Relaxed structures: amorphous Zn66Si26W8 oxide

A learned potential made each cell by melting and quenching, and DFT then relaxed it at 0 K.

A cell of the glass, with its volume free (O58Si11W3Zn27), relaxed in r2SCAN+rVV10:
99
Lattice="10.6653 0 0 0 10.6653 0 0 0 10.6653" pbc="T T T"
W 1.516 5.556 0.124
O 1.453 0.894 0.241
O 2.344 3.955 0.305
Zn 10.134 0.727 0.429
W 2.515 9.956 0.448
O 7.288 1.185 0.517
O 3.804 8.662 0.515
O 10.449 5.159 0.741
O 1.149 8.976 0.881
Zn 5.331 1.084 0.985
Zn 4.156 6.741 1.082
Zn 1.472 2.554 1.198
Si 8.917 8.499 1.226
O 6.221 6.079 1.302
Zn 6.498 4.183 1.43
O 5.015 2.908 1.588
O 2.04 6.457 1.618
O 7.302 8.472 1.614
O 9.336 10.015 1.581
O 10.206 2.244 1.714
O 3.166 0.048 2.086
Zn 7.76 0.215 2.185
O 9.661 7.451 2.166
Si 6.498 7.264 2.34
O 8.345 4.073 2.428
Zn 9.552 5.568 2.515
O 5.911 0.23 2.725
Zn 0.867 7.63 2.735
Si 4.074 3.371 2.843
O 4.034 4.977 2.775
O 4.987 7.75 2.808
O 2.509 2.796 2.887
Si 9.25 2.775 2.929
Zn 4.55 9.617 2.987
O 8.23 1.638 3.505
Zn 2.186 0.733 3.558
O 7.289 6.85 3.699
O 1.466 9.182 3.715
O 0.3 5.845 3.827
Zn 4.049 6.383 3.99
Zn 6.329 1.544 4.148
O 10.272 3.162 4.143
Zn 1.34 4.134 4.084
O 4.862 2.789 4.185
O 2.62 7.153 4.945
O 3.771 9.628 4.873
Si 2.385 8.759 4.956
O 1.573 1.183 5.21
O 5.381 5.901 5.323
Zn 9.763 6.352 5.278
Si 6.752 6.751 5.253
Zn 10.412 1.699 5.459
O 9.664 8.326 5.458
O 2.706 4.049 5.553
Zn 4.736 4.064 5.721
O 6.793 0.419 5.752
O 6.455 8.249 5.864
O 7.97 6.027 6.036
Zn 8.013 9.529 6.086
Zn 5.219 9.974 6.075
Zn 2.301 5.747 6.351
O 1.562 9.015 6.375
Zn 2.498 2.261 6.517
O 0.305 5.231 6.518
Si 10.592 9.138 6.493
O 9.927 10.636 6.504
O 6.274 3.496 6.732
Zn 7.427 1.948 6.804
O 9.211 2.695 6.79
O 3.826 1.281 7.627
O 0.841 2.443 7.604
Zn 7.123 5.018 7.571
W 10.385 4.012 7.721
O 3.265 6.761 7.655
O 4.042 4.275 8.045
O 10.455 8.454 7.993
O 4.909 9.589 7.967
Zn 6.177 8.107 8.085
O 7.9 8.969 8.072
Zn 10.204 1.138 8.213
Zn 5.119 2.724 8.249
O 8.869 4.822 8.423
O 5.79 6.276 8.438
Zn 2.035 8.099 8.389
Si 4.208 5.782 8.605
Si 3.929 0.021 8.672
O 6.745 1.702 8.674
Si 9.231 8.966 8.991
O 2.504 9.873 9.039
O 0.691 4.496 9.114
O 9.708 10.439 9.427
O 1.26 6.902 9.63
O 9.257 2.328 9.661
Si 7.629 2.166 9.953
O 3.648 5.924 10.112
O 4.241 0.522 10.183
O 9.034 8.069 10.32
O 7.234 3.722 10.357
Zn 9.082 4.357 10.385

A cell of the glass, with its volume free (O59Si11W3Zn28), relaxed in r2SCAN+rVV10:
101
Lattice="10.9473 0 0 0 10.9473 0 0 0 10.9473" pbc="T T T"
O 9.869 2.282 0.042
Zn 1.873 0.743 0.068
O 4.606 8.637 0.184
Zn 8.873 8.927 0.395
Zn 4.896 1.776 0.627
O 2.015 2.607 0.586
O 2.076 5.209 0.704
O 2.282 9.691 0.663
Si 0.667 9.52 0.948
O 7.772 4.557 1.109
Zn 7.103 0.472 1.25
Si 7.465 6.271 1.254
O 8.823 7.165 1.448
O 0.371 0.122 1.499
Zn 9.712 1.203 1.631
O 8.605 10.397 1.732
Zn 4.053 9.598 1.829
O 5.252 0.314 1.852
O 5.642 3.314 2.128
O 0.322 8.509 2.144
O 8.032 2.124 2.207
Si 2.086 2.42 2.183
Si 7.297 3.564 2.346
O 6.353 6.477 2.316
O 2.652 1.005 2.635
O 3.097 3.604 2.74
Zn 2.182 5.406 2.662
O 0.557 2.696 2.757
O 3.061 6.995 2.95
Zn 9.667 7.796 3.109
Si 4.619 3.64 3.418
Zn 4.936 6.99 3.442
Zn 1.085 0.142 3.484
Zn 1.655 8.025 3.51
O 4.565 9.136 3.619
Zn 5.417 0.639 3.744
O 7.531 4.175 3.787
Zn 8.524 10.511 3.793
O 4.78 5.022 4.147
O 8.189 8.624 4.072
O 0.997 4.714 4.279
O 4.766 2.395 4.421
Si 0.492 3.161 4.354
O 2.082 9.723 4.477
O 10.354 10.791 4.487
O 0.076 7.605 4.606
O 7.211 0.74 4.682
Zn 7.986 2.527 4.805
Si 3.656 9.51 4.948
O 9.972 2.938 4.998
O 1.458 2.075 5.107
O 6.209 7.058 5.11
Zn 6.387 5.031 5.375
Si 7.477 8.053 5.414
O 4.34 10.942 5.424
Zn 0.263 5.964 5.489
Zn 3.371 1.823 5.623
Zn 0.245 9.226 5.757
Zn 10.661 1.048 5.968
O 8.537 7.009 6.097
O 3.595 8.392 6.076
O 7.622 3.76 6.316
Zn 6.198 10.876 6.32
O 7.02 9.183 6.456
Zn 4.943 7.294 6.639
Zn 9.469 3.86 7.03
O 4.972 5.311 6.951
O 10.354 5.573 7.146
O 0.676 10.593 7.088
Si 9.497 6.965 7.405
O 10.51 8.206 7.431
O 3.191 2.057 7.475
O 10.557 2.231 7.546
Zn 1.628 1.167 7.793
Zn 6.893 2.877 7.788
O 6.168 1.124 7.862
Si 5.228 5.411 8.536
O 5.871 6.996 8.551
O 5.099 9.695 8.595
Zn 4.511 1.714 8.75
O 8.554 6.88 8.713
Zn 0.437 9.397 8.707
O 8.667 3.119 8.882
O 2.37 8.836 8.987
O 8.882 0.288 9.121
O 6.211 4.245 9.059
O 1.448 3.88 9.189
Zn 6.899 10.802 9.244
W 9.922 1.696 9.296
O 3.834 5.445 9.408
Si 7.204 7.446 9.426
O 0.674 0.867 9.502
W 3.805 9.513 9.789
O 7.461 8.978 9.913
O 3.656 0.4 10.117
O 4.14 2.984 10.296
W 2.706 4.212 10.312
Zn 7.414 3.41 10.396
O 6.646 1.51 10.597
O 10.715 9.198 10.578
O 6.967 6.496 10.692

A cell of the glass, with its volume free (O58Si11W3Zn27), relaxed in r2SCAN+rVV10:
99
Lattice="10.7252 0 0 0 10.7252 0 0 0 10.7252" pbc="T T T"
Si 9.163 7.245 0.3
O 10.616 8.086 0.282
O 7.473 3.404 0.414
O 7.285 10.438 0.417
O 9.736 5.784 0.727
Zn 6.338 8.703 0.701
O 6.371 5.758 0.797
O 4.326 0.636 0.946
Si 0.577 9.378 1.01
Zn 1.015 5.665 1.076
Zn 4.842 2.381 1.241
Zn 3.318 7.437 1.237
Zn 8.84 0.813 1.296
Zn 9.082 4.067 1.256
O 8.092 7.922 1.315
O 1.928 1.945 1.433
O 9.988 2.382 1.536
O 2.003 9.044 1.734
O 10.224 10.113 1.936
Zn 2.86 0.187 2.046
O 4.949 8.141 1.973
Si 0.683 2.519 2.332
O 0.873 4.107 2.508
O 2.099 6.523 2.48
Zn 6.453 5.238 2.648
O 5.489 3.493 2.664
Zn 8.709 9.157 2.696
O 7.912 0.222 3.045
O 8.34 4.69 3.018
Si 5.312 7.939 3.544
O 0.664 1.705 3.716
Zn 2.229 8.334 3.669
O 5.503 1.115 3.843
Zn 1.719 5.231 3.826
O 6.317 6.705 3.864
O 2.364 10.419 3.899
O 6.213 9.226 4.013
Si 6.716 0.045 4.106
Si 5.545 2.734 4.113
O 9.158 8.097 4.222
O 3.977 7.834 4.449
O 10.586 5.687 4.532
Si 1.148 0.467 4.622
W 9.133 4.737 4.654
O 4.092 3.119 4.798
O 6.829 3.164 4.979
O 10.585 10.227 4.96
O 9.696 3.137 5.162
O 1.051 7.941 5.223
Zn 7.639 7.525 5.328
Si 10.303 8.634 5.263
O 7.305 0.235 5.619
O 2.289 4.92 5.605
Zn 8.169 1.976 5.728
O 8.179 5.579 5.931
O 1.628 1.101 6.053
Zn 4.666 8.101 6.334
W 3.597 3.835 6.467
Zn 1.818 6.715 6.53
O 4.676 10.005 6.594
O 5.034 4.771 6.738
O 9.505 8.467 6.672
Zn 3.269 0.432 6.869
O 6.494 7.51 6.853
Zn 0.38 2.165 7.073
O 9.268 1.506 7.218
O 3.781 2.279 7.313
Zn 6.773 5.507 7.326
Zn 6.268 10.694 7.268
Zn 9.411 10.346 7.439
O 3.387 7.258 7.486
O 10.612 3.792 8.014
O 2.548 4.485 8.098
O 0.675 6.32 8.147
O 0.388 9.691 8.265
Zn 10.229 7.826 8.408
O 7.794 9.909 8.491
Si 0.987 4.804 8.638
Zn 8.9 2.854 8.71
O 7.486 4.18 8.67
Zn 6.858 8.039 8.706
O 1.23 1.525 8.84
O 2.95 10.289 8.835
Zn 3.779 5.878 8.949
O 6.152 1.015 9.012
O 5.719 5.91 9.05
Zn 3.478 8.398 9.08
Si 1.366 10.655 9.105
O 8.624 7.339 9.482
Si 7.514 0.341 9.664
O 5.334 8.84 9.727
Zn 4.685 0.045 9.908
O 8.793 1.311 9.903
O 1.142 4.453 10.237
W 6.326 4.492 10.221
O 2.831 6.95 10.241
Zn 1.543 2.563 10.39
O 4.781 3.578 10.4
O 1.044 10.481 10.662

A cell of the glass, with its volume free (O59Si10W4Zn27), relaxed in r2SCAN+rVV10:
100
Lattice="10.8566 0 0 0 10.8566 0 0 0 10.8566" pbc="T T T"
O 9.791 1.716 0.217
O 4.77 5.73 0.161
O 3.205 8.175 0.291
O 3.59 2.428 0.449
O 10.211 7.104 0.477
Zn 6.534 4.94 0.608
O 7.986 9.036 1.043
Zn 8.461 0.318 1.055
Zn 0.302 5.442 1.101
W 0.448 1.217 1.303
O 4.647 9.784 1.495
Zn 3.62 5.577 1.678
Zn 10.552 8.611 1.725
O 5.939 3.471 1.813
O 10.299 10.604 1.761
O 7.73 5.933 1.916
O 1.843 6.197 1.921
O 7.088 1.111 2.051
W 3.23 8.557 2.051
Zn 4.168 2.71 2.224
O 0.414 2.7 2.321
O 1.491 8.751 2.423
Zn 7.728 7.835 2.527
O 1.848 0.602 2.588
Si 7.021 2.622 2.649
O 8.445 3.433 2.566
Zn 5.633 10.828 2.737
O 4.16 7.227 2.871
Si 8.564 5.023 2.959
O 10.174 5.278 2.983
O 3.674 4.307 3.152
O 9.566 8.184 3.394
O 4.217 1.258 3.534
Zn 1.089 6.345 3.619
O 3.502 9.638 3.732
Si 2.891 0.298 3.79
Zn 0.038 3.615 3.974
O 6.663 2.504 4.214
O 6.789 7.488 4.222
O 6.665 10.187 4.253
O 7.962 5.191 4.496
Si 3.169 4.572 4.665
O 1.547 4.697 4.683
Zn 4.841 7.532 4.738
Si 10.045 8.164 4.931
O 0.571 7.3 5.192
O 2.363 0.427 5.343
Si 7.557 6.565 5.312
Zn 5.208 2.275 5.445
O 3.961 5.833 5.36
O 9.738 3.292 5.54
O 3.587 3.3 5.611
Zn 7.876 2.927 5.715
O 10.128 9.554 5.737
O 8.998 7.203 5.815
W 6.552 10.456 6.001
O 5.033 8.839 6.178
O 7.743 0.879 6.306
O 5.025 0.554 6.422
Zn 3.506 9.923 6.538
Zn 0.668 10.682 6.513
Zn 2.449 2.145 6.554
O 6.646 6.356 6.623
O 6.332 3.4 6.743
Zn 5.185 4.997 6.67
Zn 0.134 6.188 6.72
O 0.613 1.81 6.756
Si 10.46 3.043 7.003
O 7.374 9.203 7.096
O 0.479 4.393 7.325
Zn 9.214 9.408 7.54
O 2.062 9.562 7.684
Zn 5.963 7.871 7.774
O 9.377 2.781 8.198
O 10.403 10.696 8.251
O 2.914 2.219 8.429
O 4.851 4.806 8.567
O 10.812 6.69 8.6
Zn 6.502 3.551 8.655
O 4.351 7.425 8.801
Zn 2.403 7.996 9.027
Zn 9.25 1.076 9.112
Zn 1.018 4.873 9.133
Zn 1.206 10.489 9.259
O 5.599 1.923 9.373
O 9.037 8.414 9.4
O 2.527 5.93 9.498
Si 4.153 5.922 9.493
O 6.467 8.523 9.709
O 3.833 10.639 9.707
W 3.921 1.582 9.76
Si 10.463 7.678 9.835
O 0.818 8.736 10.019
O 7.976 10.752 10.004
O 7.558 4.212 10.054
Zn 9.296 3.642 10.217
Si 7.828 9.153 10.273
Zn 4.829 9.126 10.429
O 0.173 4.148 10.624
O 1.485 0.917 10.706
